Relaxed crystal structures

Re5MnB2 (Amm2), relaxed in r2SCAN:
{"group": "Amm2", "cell": {"a": 7.152, "b": 2.924, "c": 9.234}, "sites": [["Re", "4c", 0.1832, 0, 0.136], ["Re", "4c", 0.3063, 0, 0.8653], ["Mn", "2a", 0, 0, 0.4307], ["Re", "2b", 0.5, 0, 0.5759], ["B", "2a", 0, 0, 0.7556], ["B", "2b", 0.5, 0, 0.2605]]}

Re5MnB2 (Amm2), no spin, relaxed in r2SCAN:
{"group": "Amm2", "cell": {"a": 7.152, "b": 2.866, "c": 9.254}, "sites": [["Re", "4c", 0.1807, 0, 0.136], ["Re", "4c", 0.3062, 0, 0.8701], ["Mn", "2a", 0, 0, 0.4268], ["Re", "2b", 0.5, 0, 0.5784], ["B", "2a", 0, 0, 0.7638], ["B", "2b", 0.5, 0, 0.2609]]}

Re3B (C2/m), relaxed in r2SCAN:
{"group": "C2/m", "cell": {"a": 9.412, "b": 2.856, "c": 7.36, "beta": 93.61}, "sites": [["Re", "4i", 0.1389, 0, 0.0755], ["Re", "4i", 0.1262, 0, 0.4424], ["Re", "4i", 0.4252, 0, 0.2387], ["B", "4i", 0.7458, 0, 0.2698]]}

Re5RuB2 (Cm), relaxed in r2SCAN:
{"group": "Cm", "cell": {"a": 9.471, "b": 2.821, "c": 7.352, "beta": 94.22}, "sites": [["Re", "2a", 0.1389, 0, 0.0755], ["Re", "2a", 0.857, 0, 0.9177], ["Re", "2a", 0.1219, 0, 0.4385], ["Re", "2a", 0.8757, 0, 0.5537], ["Ru", "2a", 0.4228, 0, 0.2327], ["Re", "2a", 0.5709, 0, 0.7609], ["B", "2a", 0.7474, 0, 0.2703], ["B", "2a", 0.2501, 0, 0.7199]]}

MoRe5B2 (Cm), no spin, relaxed in r2SCAN:
{"group": "Cm", "cell": {"a": 9.342, "b": 2.924, "c": 7.273, "beta": 89.45}, "sites": [["Mo", "2a", 0.136, 0, 0.069], ["Re", "2a", 0.8658, 0, 0.9498], ["Re", "2a", 0.1353, 0, 0.4463], ["Re", "2a", 0.8657, 0, 0.5743], ["Re", "2a", 0.4267, 0, 0.2614], ["Re", "2a", 0.5749, 0, 0.7572], ["B", "2a", 0.7504, 0, 0.2639], ["B", "2a", 0.2552, 0, 0.7613]]}

Re5FeB2 (Amm2), relaxed in r2SCAN:
{"group": "Amm2", "cell": {"a": 7.148, "b": 2.905, "c": 9.219}, "sites": [["Re", "2a", 0, 0, 0], ["Re", "4c", 0.1938, 0, 0.2903], ["Re", "4c", 0.3191, 0, 0.5583], ["Fe", "2b", 0.5, 0, 0.8544], ["B", "2a", 0, 0, 0.6842], ["B", "2b", 0.5, 0, 0.1833]]}
